Relaxed structures from a DFT study of these cases:
- Mo(CO)6 adsorbed on a full inhibitor layer of pivalic acid (bound by tBuCOOH + OH* → C5H9O2* + H2O; 3.6 per nm²) on amorphous Al2O3 with 7.2 OH per nm²
- the reaction [C5H9O2]* + Mo(CO)6 → [C5H9O2]Mo(CO)5* + CO at a full inhibitor layer of pivalic acid (bound by tBuCOOH + OH* → C5H9O2* + H2O; 3.6 per nm²) on amorphous Al2O3 with 7.2 OH per nm²
- the reaction Mo(CO)6 → Mo(CO)5* + CO at a full inhibitor layer of pivalic acid (bound by tBuCOOH + OH* → C5H9O2* + H2O; 3.6 per nm²) on amorphous Al2O3 with 7.2 OH per nm²
- Mo(CO)6 adsorbed on a full inhibitor layer of pivalic acid (bound by tBuCOOH + OH* → C5H9O2* + H2O; 3.6 per nm²), less one molecule per cell, on amorphous Al2O3 with 7.2 OH per nm²
- the reaction [C5H9O2]* + Mo(CO)6 → [C5H9O2]Mo(CO)5* + CO at a full inhibitor layer of pivalic acid (bound by tBuCOOH + OH* → C5H9O2* + H2O; 3.6 per nm²), less one molecule per cell, on amorphous Al2O3 with 7.2 OH per nm²
- the reaction Mo(CO)6 → Mo(CO)5* + CO at a full inhibitor layer of pivalic acid (bound by tBuCOOH + OH* → C5H9O2* + H2O; 3.6 per nm²), less one molecule per cell, on amorphous Al2O3 with 7.2 OH per nm²

They can include metastable forms and reference structures, such as a clean host or a free molecule. Learned potentials proposed many of the starting structures, and made any amorphous part.

A slab (Al36C21H38MoO70), relaxed in r2SCAN+rVV10 with the first 52 atoms held:
166
Lattice="10.3634 0 0 -0.0736 10.699 0 0 0 32.5" pbc="T T F"
H 0.559 4.656 6
H 9.607 0.713 6.199
H 5.632 10.403 6.731
O 0.467 5.129 6.829
O 9.748 10.666 6.761
H 9.216 6.821 7.071
O 5.081 10.394 7.52
H 5.85 3.325 7.611
H 1.074 0.032 7.696
O 8.667 6.339 7.703
O 9.895 2.857 7.856
O 7.309 9.059 7.923
O 7.394 1.112 8.008
O 5.21 2.731 8.013
O 2.407 3.369 8.13
Al 9.449 4.684 8.081
Al 1.776 5.05 8.104
O 2.843 6.349 8.106
Al 8.641 10.293 8.097
O 1.708 0.529 8.281
Al 1.059 2.227 8.485
Al 5.694 1.061 8.626
O 7.882 4.029 8.639
O 9.609 8.793 8.656
Al 8.473 2.212 8.85
Al 5.698 9.097 8.78
Al 8.071 7.672 8.858
O 3.776 9.044 9.201
Al 3.864 3.176 9.336
O 0.419 4.942 9.326
O 9.387 0.712 9.424
Al 3.141 7.388 9.432
O 4.031 1.361 9.509
O 6.329 7.542 9.528
Al 2.936 10.63 9.5
O 5.972 10.427 9.972
Al 6.879 4.149 10.114
O 0.801 2.328 10.245
O 5.134 4.168 10.174
Al 10.305 8.272 10.16
O 1.593 7.613 10.329
O 9.011 7.104 10.36
O 7.605 2.534 10.503
O 2.728 4.054 10.619
Al 0.226 0.58 10.739
O 4.096 6.629 10.674
Al 0.954 4.024 10.781
O 1.936 10.629 10.955
O 7.274 5.504 11.122
Al 5.875 6.843 11.183
O 9.971 9.604 11.252
Al 4.009 4.947 11.604
Al 5.872 10.132 11.647
Al 8.887 5.938 11.684
O 10.067 4.577 11.935
Al 8.039 1.798 12.114
Al 1.987 7.29 12.079
O 6.369 8.449 12.18
O 9.758 1.283 12.265
O 6.891 0.529 12.596
O 2.485 5.663 12.553
O 5.24 5.97 12.615
O 4.385 10.528 12.552
O 0.278 7.458 12.661
Al 2.533 10.414 12.67
O 4.491 3.6 12.824
Al 10.104 9.164 12.9
O 2.732 8.548 13.071
O 2.328 1.44 13.244
O 7.602 3.121 13.168
O 8.633 5.984 13.477
O 0.885 10.24 13.566
Al 3.523 2.516 13.803
Al 6.015 3.337 13.799
Al 9.723 4.397 13.774
Al 7.083 8.503 13.84
Al 0.431 1.215 13.894
O 8.831 8.671 13.983
Al 5.388 0.172 14.089
O 0.197 2.934 14.32
Al 2.285 5.389 14.278
Al 5.153 6.152 14.314
Al 9.987 7.061 14.441
O 5.089 1.877 14.498
O 0.592 5.548 14.515
H 1.605 3.349 14.768
O 2.578 3.705 14.784
O 6.508 7.154 14.79
O 6.678 9.944 14.825
O 6.051 4.728 14.924
O 3.51 6.557 14.865
Al 2.841 8.335 14.932
O 9.15 0.99 15.004
O 4.069 9.754 15.022
Al 7.661 5.669 15.07
O 0.989 8.094 15.17
O 8.69 4.239 15.287
Al 9.246 2.642 15.729
Al 8.152 10.406 15.725
O 1.409 1.09 15.759
O 8.898 6.73 15.909
H 0.656 8.567 15.949
H 4.41 9.677 15.967
H 8.73 7.596 16.342
H 3.681 0.817 16.628
O 9.102 9.229 16.635
C 1.199 1.729 16.813
O 2.865 8.22 16.793
O 0.168 2.469 17.011
H 3.878 2.54 16.976
O 7.909 2.551 17.044
O 7.447 0.395 17.257
C 3.598 1.573 17.402
O 4.759 9.163 17.489
H 8.993 9.346 17.582
C 7.517 1.57 17.726
H 3.922 5.713 17.661
C 3.807 8.389 17.656
C 2.183 1.613 17.966
H 1.852 10.149 17.959
H 4.302 1.324 18.194
H 5.464 6.372 18.238
H 1.744 6.691 18.446
H 2.187 3.73 18.454
C 4.422 6.188 18.509
C 1.856 0.281 18.661
O 7.81 7.449 18.73
H 5.426 3.034 18.803
C 3.714 7.5 18.899
C 2.038 2.769 18.951
H 6.926 3.946 18.973
H 0.849 0.3 19.085
H 5.617 0.285 19.249
C 7.194 1.802 19.19
C 6.369 3.085 19.346
C 2.259 7.2 19.261
H 1.055 2.782 19.418
H 9.089 2.858 19.437
H 4.4 5.493 19.353
H 2.562 0.112 19.479
H 1.716 8.121 19.486
H 2.791 2.671 19.738
C 6.5 0.591 19.807
H 9.186 1.126 19.794
C 8.04 7.364 19.845
H 5.452 8.425 19.803
H 7.098 10.428 19.818
C 8.556 2.015 19.878
H 2.231 6.559 20.146
C 4.435 8.15 20.077
H 6.148 3.241 20.403
H 3.921 9.058 20.402
H 6.216 0.815 20.836
H 8.39 2.213 20.94
H 4.463 7.457 20.923
O 0.157 4.819 21.139
C 9.799 5.671 21.377
C 9.948 8.615 21.647
O 0.371 9.438 21.552
Mo 8.485 7.184 21.841
C 6.952 5.841 22.076
O 6.072 5.129 22.228
C 7.149 8.655 22.363
O 6.4 9.451 22.692
C 8.988 6.953 23.819
O 9.274 6.814 24.915

A slab (Al36C21H38MoO70), relaxed in r2SCAN+rVV10 with the first 52 atoms held:
166
Lattice="10.3634 0 0 -0.0736 10.699 0 0 0 32.5" pbc="T T F"
H 0.559 4.656 6
H 9.607 0.713 6.199
H 5.632 10.403 6.731
O 0.467 5.129 6.829
O 9.748 10.666 6.761
H 9.216 6.821 7.071
O 5.081 10.394 7.52
H 5.85 3.325 7.611
H 1.074 0.032 7.696
O 8.667 6.339 7.703
O 9.895 2.857 7.856
O 7.309 9.059 7.923
O 7.394 1.112 8.008
O 5.21 2.731 8.013
O 2.407 3.369 8.13
Al 9.449 4.684 8.081
Al 1.776 5.05 8.104
O 2.843 6.349 8.106
Al 8.641 10.293 8.097
O 1.708 0.529 8.281
Al 1.059 2.227 8.485
Al 5.694 1.061 8.626
O 7.882 4.029 8.639
O 9.609 8.793 8.656
Al 8.473 2.212 8.85
Al 5.698 9.097 8.78
Al 8.071 7.672 8.858
O 3.776 9.044 9.201
Al 3.864 3.176 9.336
O 0.419 4.942 9.326
O 9.387 0.712 9.424
Al 3.141 7.388 9.432
O 4.031 1.361 9.509
O 6.329 7.542 9.528
Al 2.936 10.63 9.5
O 5.972 10.427 9.972
Al 6.879 4.149 10.114
O 0.801 2.328 10.245
O 5.134 4.168 10.174
Al 10.305 8.272 10.16
O 1.593 7.613 10.329
O 9.011 7.104 10.36
O 7.605 2.534 10.503
O 2.728 4.054 10.619
Al 0.226 0.58 10.739
O 4.096 6.629 10.674
Al 0.954 4.024 10.781
O 1.936 10.629 10.955
O 7.274 5.504 11.122
Al 5.875 6.843 11.183
O 9.971 9.604 11.252
Al 4.009 4.947 11.604
Al 5.873 10.13 11.643
Al 8.888 5.937 11.687
O 10.067 4.573 11.938
Al 8.04 1.8 12.114
Al 1.987 7.288 12.076
O 6.372 8.45 12.182
O 9.757 1.279 12.272
O 4.384 10.536 12.534
O 6.883 0.536 12.595
O 2.484 5.662 12.552
O 5.241 5.97 12.614
O 0.281 7.457 12.665
Al 2.535 10.418 12.669
O 4.492 3.602 12.82
Al 10.104 9.164 12.9
O 2.734 8.55 13.061
O 2.328 1.441 13.248
O 7.608 3.128 13.166
O 8.631 5.976 13.482
O 0.886 10.238 13.57
Al 3.525 2.519 13.801
Al 6.018 3.343 13.793
Al 9.713 4.387 13.78
Al 7.086 8.504 13.843
Al 0.431 1.21 13.909
O 8.834 8.66 13.983
Al 5.398 0.184 14.066
O 0.195 2.929 14.335
Al 2.281 5.392 14.278
Al 5.155 6.153 14.311
Al 9.986 7.058 14.445
O 5.095 1.884 14.491
O 0.587 5.542 14.518
H 1.609 3.35 14.773
O 2.58 3.707 14.783
O 6.508 7.155 14.793
O 6.676 9.948 14.816
O 6.051 4.729 14.924
O 3.511 6.56 14.859
Al 2.849 8.347 14.915
O 9.149 0.989 15.039
O 4.066 9.776 14.99
Al 7.662 5.668 15.077
O 1.001 8.084 15.178
O 8.685 4.232 15.301
O 1.418 1.078 15.765
Al 9.261 2.645 15.762
Al 8.121 10.418 15.751
O 8.895 6.734 15.917
H 4.414 9.71 15.934
H 0.689 8.535 15.978
H 8.725 7.611 16.336
H 3.713 0.852 16.592
O 9.02 9.209 16.671
C 1.222 1.721 16.82
O 2.916 8.247 16.771
O 0.203 2.472 17.026
H 3.882 2.574 16.959
O 7.958 2.559 17.114
O 7.391 0.421 17.255
C 3.628 1.597 17.376
H 4.579 5.762 17.43
O 4.831 9.188 17.412
C 3.915 8.371 17.577
H 8.934 9.34 17.619
C 7.514 1.575 17.76
H 1.93 10.132 17.944
C 2.221 1.602 17.962
H 2.195 6.291 18.091
H 5.922 6.697 18.124
H 4.351 1.353 18.152
C 4.931 6.281 18.326
H 2.206 3.713 18.475
C 1.925 0.26 18.65
O 9.985 5.122 18.68
C 3.951 7.391 18.746
H 5.454 3.054 18.892
C 2.075 2.745 18.963
H 6.98 3.925 19.042
C 2.576 6.776 18.99
H 0.921 0.258 19.083
H 5.015 5.547 19.129
C 7.191 1.774 19.231
H 5.54 0.34 19.279
H 1.851 7.54 19.286
H 1.096 2.738 19.442
C 6.408 3.075 19.418
H 2.644 0.1 19.458
H 9.116 2.758 19.509
H 2.842 2.643 19.737
C 9.819 5.535 19.728
C 6.457 0.573 19.817
H 9.16 1.015 19.808
H 2.643 6.032 19.788
H 5.471 8.485 19.835
H 7.006 10.38 19.771
C 8.56 1.919 19.925
O 9.206 9.056 19.868
C 4.469 8.09 20.001
H 3.82 8.924 20.281
H 6.209 3.226 20.48
C 9.263 8.118 20.524
H 4.495 7.389 20.836
H 6.214 0.771 20.864
H 8.399 2.082 20.993
O 6.327 5.698 21.507
C 7.439 5.951 21.462
Mo 9.44 6.381 21.581
C 1.042 6.805 22.005
O 2.105 7.051 22.339
C 9.716 4.56 22.495
O 9.878 3.542 22.986
C 8.98 7.316 23.344
O 8.71 7.851 24.316

A slab (Al36C21H38MoO70), relaxed in r2SCAN+rVV10 with the first 52 atoms held:
166
Lattice="10.3634 0 0 -0.0736 10.699 0 0 0 32.5" pbc="T T F"
H 0.559 4.656 6
H 9.607 0.713 6.199
H 5.632 10.403 6.731
O 0.467 5.129 6.829
O 9.748 10.666 6.761
H 9.216 6.821 7.071
O 5.081 10.394 7.52
H 5.85 3.325 7.611
H 1.074 0.032 7.696
O 8.667 6.339 7.703
O 9.895 2.857 7.856
O 7.309 9.059 7.923
O 7.394 1.112 8.008
O 5.21 2.731 8.013
O 2.407 3.369 8.13
Al 9.449 4.684 8.081
Al 1.776 5.05 8.104
O 2.843 6.349 8.106
Al 8.641 10.293 8.097
O 1.708 0.529 8.281
Al 1.059 2.227 8.485
Al 5.694 1.061 8.626
O 7.882 4.029 8.639
O 9.609 8.793 8.656
Al 8.473 2.212 8.85
Al 5.698 9.097 8.78
Al 8.071 7.672 8.858
O 3.776 9.044 9.201
Al 3.864 3.176 9.336
O 0.419 4.942 9.326
O 9.387 0.712 9.424
Al 3.141 7.388 9.432
O 4.031 1.361 9.509
O 6.329 7.542 9.528
Al 2.936 10.63 9.5
O 5.972 10.427 9.972
Al 6.879 4.149 10.114
O 0.801 2.328 10.245
O 5.134 4.168 10.174
Al 10.305 8.272 10.16
O 1.593 7.613 10.329
O 9.011 7.104 10.36
O 7.605 2.534 10.503
O 2.728 4.054 10.619
Al 0.226 0.58 10.739
O 4.096 6.629 10.674
Al 0.954 4.024 10.781
O 1.936 10.629 10.955
O 7.274 5.504 11.122
Al 5.875 6.843 11.183
O 9.971 9.604 11.252
Al 4.009 4.947 11.604
Al 5.872 10.131 11.647
Al 8.887 5.938 11.684
O 10.068 4.577 11.935
Al 8.038 1.797 12.114
Al 1.988 7.29 12.079
O 6.369 8.449 12.181
O 9.758 1.281 12.266
O 6.89 0.529 12.596
O 2.486 5.663 12.553
O 5.24 5.97 12.615
O 4.384 10.529 12.551
O 0.28 7.46 12.663
Al 2.533 10.414 12.67
O 4.49 3.6 12.824
Al 10.104 9.166 12.9
O 2.734 8.548 13.07
O 2.328 1.441 13.245
O 7.601 3.12 13.168
O 8.633 5.984 13.475
O 0.886 10.24 13.567
Al 3.523 2.517 13.803
Al 6.015 3.338 13.799
Al 9.724 4.398 13.774
Al 7.085 8.505 13.841
Al 0.432 1.214 13.896
O 8.831 8.671 13.982
Al 5.389 0.174 14.087
O 0.196 2.934 14.32
Al 2.286 5.39 14.278
Al 5.155 6.152 14.313
Al 9.988 7.062 14.44
O 5.089 1.878 14.499
O 0.593 5.548 14.514
H 1.606 3.349 14.77
O 2.578 3.705 14.784
O 6.509 7.155 14.79
O 6.677 9.945 14.826
O 6.052 4.728 14.924
O 3.511 6.557 14.865
Al 2.843 8.336 14.931
O 9.15 0.989 15.011
O 4.069 9.755 15.021
Al 7.662 5.671 15.069
O 0.992 8.093 15.171
O 8.691 4.241 15.286
Al 9.248 2.644 15.729
Al 8.144 10.41 15.733
O 1.408 1.091 15.758
O 8.9 6.732 15.907
H 0.668 8.551 15.963
H 4.412 9.677 15.965
H 8.729 7.597 16.34
H 3.677 0.817 16.624
O 9.077 9.224 16.648
C 1.199 1.729 16.813
O 2.868 8.219 16.793
O 0.172 2.473 17.01
H 3.881 2.535 16.99
O 7.913 2.559 17.045
O 7.437 0.406 17.262
C 3.597 1.565 17.405
O 4.764 9.162 17.483
H 8.955 9.338 17.593
C 7.516 1.581 17.729
H 3.879 5.712 17.659
C 3.812 8.389 17.654
H 1.846 10.143 17.947
C 2.181 1.605 17.967
H 4.298 1.305 18.196
H 5.44 6.339 18.217
H 2.188 3.72 18.469
C 4.398 6.178 18.501
H 1.728 6.735 18.474
C 1.849 0.271 18.653
O 7.817 7.342 18.728
H 5.42 3.035 18.794
C 3.722 7.503 18.898
C 2.035 2.756 18.959
H 6.911 3.959 18.965
H 0.84 0.288 19.073
C 7.196 1.819 19.193
H 5.629 0.294 19.27
C 6.36 3.096 19.341
H 4.372 5.484 19.346
C 2.267 7.231 19.283
H 1.051 2.767 19.423
H 9.083 2.894 19.426
H 2.551 0.095 19.473
H 1.746 8.16 19.522
H 2.786 2.651 19.747
C 6.515 0.607 19.82
H 9.196 1.168 19.8
C 8.045 7.285 19.845
H 5.489 8.398 19.774
H 7.119 10.448 19.832
C 8.558 2.051 19.876
C 4.471 8.141 20.064
H 2.241 6.586 20.166
H 6.133 3.254 20.396
H 3.98 9.058 20.396
H 6.237 0.835 20.851
H 8.393 2.257 20.937
H 4.501 7.449 20.91
O 0.21 4.82 21.208
C 9.836 5.663 21.424
O 0.316 9.465 21.515
C 9.917 8.622 21.62
Mo 8.49 7.161 21.847
C 6.978 5.797 22.1
O 6.11 5.074 22.268
C 7.126 8.616 22.34
O 6.363 9.404 22.654
C 8.992 6.989 23.83
O 9.279 6.889 24.93

A slab (Al36C15H38O64), relaxed in r2SCAN+rVV10 with the first 52 atoms held:
153
Lattice="10.3634 0 0 -0.0736 10.699 0 0 0 27.5" pbc="T T F"
H 0.559 4.656 6
H 9.607 0.713 6.199
H 5.632 10.403 6.731
O 0.467 5.129 6.829
O 9.748 10.666 6.761
H 9.216 6.821 7.071
O 5.081 10.394 7.52
H 5.85 3.325 7.611
H 1.074 0.032 7.696
O 8.667 6.339 7.703
O 9.895 2.857 7.856
O 7.309 9.059 7.923
O 7.394 1.112 8.008
O 5.21 2.731 8.013
O 2.407 3.369 8.13
Al 9.449 4.684 8.081
Al 1.776 5.05 8.104
O 2.843 6.349 8.106
Al 8.641 10.293 8.097
O 1.708 0.529 8.281
Al 1.059 2.227 8.485
Al 5.694 1.061 8.626
O 7.882 4.029 8.639
O 9.609 8.793 8.656
Al 8.473 2.212 8.85
Al 5.698 9.097 8.78
Al 8.071 7.672 8.858
O 3.776 9.044 9.201
Al 3.864 3.176 9.336
O 0.419 4.942 9.326
O 9.387 0.712 9.424
Al 3.141 7.388 9.432
O 4.031 1.361 9.509
O 6.329 7.542 9.528
Al 2.936 10.63 9.5
O 5.972 10.427 9.972
Al 6.879 4.149 10.114
O 0.801 2.328 10.245
O 5.134 4.168 10.174
Al 10.305 8.272 10.16
O 1.593 7.613 10.329
O 9.011 7.104 10.36
O 7.605 2.534 10.503
O 2.728 4.054 10.619
Al 0.226 0.58 10.739
O 4.096 6.629 10.674
Al 0.954 4.024 10.781
O 1.936 10.629 10.955
O 7.274 5.504 11.122
Al 5.875 6.843 11.183
O 9.971 9.604 11.252
Al 4.009 4.947 11.604
Al 8.884 5.926 11.689
Al 5.922 10.14 11.653
O 10.061 4.556 11.943
Al 8.061 1.811 12.092
Al 1.979 7.281 12.074
O 6.362 8.429 12.162
O 9.78 1.291 12.273
O 6.998 0.513 12.53
O 2.466 5.655 12.548
O 4.403 10.517 12.517
O 5.232 5.962 12.615
O 0.28 7.473 12.701
Al 2.542 10.393 12.708
O 4.499 3.597 12.793
Al 10.059 9.175 12.904
O 2.747 8.514 13.07
O 2.292 1.451 13.222
O 7.628 3.129 13.17
O 8.624 5.944 13.489
O 0.869 10.216 13.594
Al 3.488 2.55 13.75
Al 6.019 3.326 13.78
Al 9.673 4.342 13.79
Al 7.041 8.491 13.827
Al 0.424 1.203 13.851
O 8.786 8.668 13.974
Al 5.172 0.178 14.131
Al 2.252 5.406 14.273
Al 5.149 6.128 14.317
O 0.183 2.887 14.363
Al 9.962 7.043 14.445
O 5.037 1.897 14.475
O 0.555 5.512 14.523
O 6.46 9.928 14.725
H 1.597 3.35 14.77
O 2.562 3.718 14.756
O 6.508 7.125 14.775
O 6.046 4.7 14.923
O 3.503 6.553 14.861
Al 2.811 8.344 14.926
O 3.53 10.134 14.871
O 9.147 0.934 15.141
Al 7.661 5.646 15.092
O 1.006 8.026 15.248
O 8.677 4.19 15.343
H 3.007 10.692 15.491
Al 7.866 10.487 15.714
Al 9.325 2.616 15.831
O 1.63 1.079 15.874
O 8.885 6.751 15.917
H 0.895 8.056 16.207
H 8.6 7.635 16.29
O 3.028 8.321 16.743
H 3.847 2.91 16.847
O 8.278 9.14 16.765
C 1.402 1.791 16.884
O 6.972 0.713 16.97
H 4.182 1.174 16.963
O 0.356 2.51 17.015
O 5.204 8.543 17.211
O 8.187 2.529 17.319
H 7.481 8.935 17.276
C 3.802 2.04 17.504
H 4.024 5.433 17.467
C 4.088 8.118 17.48
C 7.466 1.593 17.743
C 2.388 1.819 18.047
H 5.565 5.986 18.15
H 2.483 10.342 18.066
H 1.857 6.551 18.186
H 4.478 2.224 18.338
C 4.497 5.87 18.351
H 2.07 3.912 18.541
C 2.294 0.454 18.747
C 3.861 7.224 18.709
C 2.043 2.937 19.028
C 2.378 7.027 19.018
H 1.284 0.278 19.124
H 5.302 0.573 19.249
C 7.299 1.453 19.246
H 4.372 5.17 19.181
H 1.886 7.98 19.223
H 6.526 10.1 19.184
H 9.01 0.093 19.255
H 9.438 1.8 19.489
H 1.049 2.806 19.455
H 2.98 0.432 19.597
C 6.305 0.358 19.612
H 5.948 3.14 19.558
H 7.662 3.564 19.603
C 8.704 1.031 19.727
H 5.642 7.95 19.71
H 2.772 2.938 19.843
C 6.935 2.8 19.876
H 2.265 6.389 19.898
C 4.581 7.818 19.919
H 4.162 8.791 20.187
H 6.265 0.254 20.699
H 8.679 0.879 20.808
H 4.475 7.153 20.779
H 6.924 2.699 20.963

A slab (Al36C21H38MoO70), relaxed in r2SCAN+rVV10 with the first 52 atoms held:
166
Lattice="10.3634 0 0 -0.0736 10.699 0 0 0 32.5" pbc="T T F"
H 0.559 4.656 6
H 9.607 0.713 6.199
H 5.632 10.403 6.731
O 0.467 5.129 6.829
O 9.748 10.666 6.761
H 9.216 6.821 7.071
O 5.081 10.394 7.52
H 5.85 3.325 7.611
H 1.074 0.032 7.696
O 8.667 6.339 7.703
O 9.895 2.857 7.856
O 7.309 9.059 7.923
O 7.394 1.112 8.008
O 5.21 2.731 8.013
O 2.407 3.369 8.13
Al 9.449 4.684 8.081
Al 1.776 5.05 8.104
O 2.843 6.349 8.106
Al 8.641 10.293 8.097
O 1.708 0.529 8.281
Al 1.059 2.227 8.485
Al 5.694 1.061 8.626
O 7.882 4.029 8.639
O 9.609 8.793 8.656
Al 8.473 2.212 8.85
Al 5.698 9.097 8.78
Al 8.071 7.672 8.858
O 3.776 9.044 9.201
Al 3.864 3.176 9.336
O 0.419 4.942 9.326
O 9.387 0.712 9.424
Al 3.141 7.388 9.432
O 4.031 1.361 9.509
O 6.329 7.542 9.528
Al 2.936 10.63 9.5
O 5.972 10.427 9.972
Al 6.879 4.149 10.114
O 0.801 2.328 10.245
O 5.134 4.168 10.174
Al 10.305 8.272 10.16
O 1.593 7.613 10.329
O 9.011 7.104 10.36
O 7.605 2.534 10.503
O 2.728 4.054 10.619
Al 0.226 0.58 10.739
O 4.096 6.629 10.674
Al 0.954 4.024 10.781
O 1.936 10.629 10.955
O 7.274 5.504 11.122
Al 5.875 6.843 11.183
O 9.971 9.604 11.252
Al 4.009 4.947 11.604
Al 5.927 10.119 11.639
Al 8.886 5.93 11.716
O 10.04 4.53 11.945
Al 1.963 7.263 12.048
Al 8.042 1.814 12.11
O 6.376 8.457 12.215
O 9.762 1.288 12.265
O 4.407 10.537 12.446
O 2.454 5.647 12.538
O 6.898 0.551 12.613
O 5.232 5.98 12.613
O 0.253 7.442 12.647
Al 2.582 10.387 12.697
O 4.52 3.605 12.77
Al 10.079 9.172 12.917
O 2.736 8.52 12.994
O 2.323 1.509 13.132
O 7.661 3.154 13.177
O 8.584 5.908 13.524
O 0.884 10.262 13.569
Al 0.576 1.285 13.711
Al 3.512 2.58 13.741
Al 6.037 3.372 13.768
Al 9.563 4.277 13.817
Al 7.057 8.547 13.911
Al 5.287 0.252 14.003
O 8.801 8.628 13.958
Al 2.213 5.434 14.264
Al 5.159 6.168 14.312
O 0.054 2.799 14.4
Al 9.925 7 14.384
O 5.055 1.931 14.462
O 0.51 5.458 14.502
O 2.558 3.738 14.729
O 3.524 10.168 14.727
H 1.633 3.368 14.85
O 3.494 6.59 14.807
O 6.507 7.16 14.831
Al 2.806 8.369 14.838
O 6.017 4.72 14.9
O 6.399 9.959 14.874
O 1 8.006 15.093
Al 7.621 5.633 15.258
H 3.115 0.011 15.39
O 8.636 4.167 15.421
O 8.821 0.91 15.501
O 1.689 1.133 15.791
O 8.935 6.791 15.921
Al 9.261 2.571 15.95
H 0.87 8.165 16.036
Al 7.527 10.591 16.161
H 8.581 7.622 16.296
O 2.937 8.424 16.648
H 4.175 2.281 16.677
H 2.686 5.505 16.819
C 1.459 1.777 16.851
O 0.399 2.465 17.033
H 6.787 8.662 17.017
O 7.695 9.027 17.073
H 1.275 6.489 17.24
H 3.283 3.694 17.258
O 6.871 5.638 17.322
H 3.675 0.039 17.382
O 4.976 7.969 17.405
O 0.193 9.594 17.351
O 6.823 0.89 17.487
C 3.641 2.705 17.527
O 8.182 2.663 17.506
C 3.759 7.815 17.452
C 2.137 5.959 17.643
C 9.89 10.371 17.828
C 2.495 1.786 17.98
C 7.369 1.9 18.071
C 7.106 6.45 18.12
C 3.069 0.389 18.216
H 4.354 2.817 18.343
H 1.763 5.157 18.272
H 4.635 5.371 18.446
C 3.076 6.865 18.445
H 2.22 10.351 18.405
H 1.483 8.245 18.97
H 3.713 0.418 19.093
C 9.443 6.46 19.118
H 1.387 3.263 19.153
O 10.075 5.509 19.247
C 4.089 5.983 19.163
C 1.872 2.297 19.278
Mo 7.965 7.825 19.288
H 6.181 4.091 19.393
H 7.948 4.152 19.542
C 2.274 7.682 19.463
H 5.777 0.461 19.641
H 1.123 1.592 19.646
C 7.131 2.144 19.561
H 4.808 6.562 19.739
H 9.296 2.043 19.817
H 3.564 5.312 19.848
C 7.049 3.635 19.87
H 5.007 2.008 19.984
H 2.647 2.386 20.042
H 2.909 8.378 20.011
C 6.237 8.707 19.963
H 8.458 0.501 20.068
C 5.915 1.423 20.12
C 8.4 1.576 20.224
H 1.81 7.006 20.184
C 9.31 8.985 20.338
O 5.278 8.976 20.53
H 6.947 3.766 20.948
C 7.694 6.826 20.932
O 10.14 9.452 20.974
H 6.041 1.264 21.193
H 8.352 1.769 21.297
O 7.512 6.249 21.913
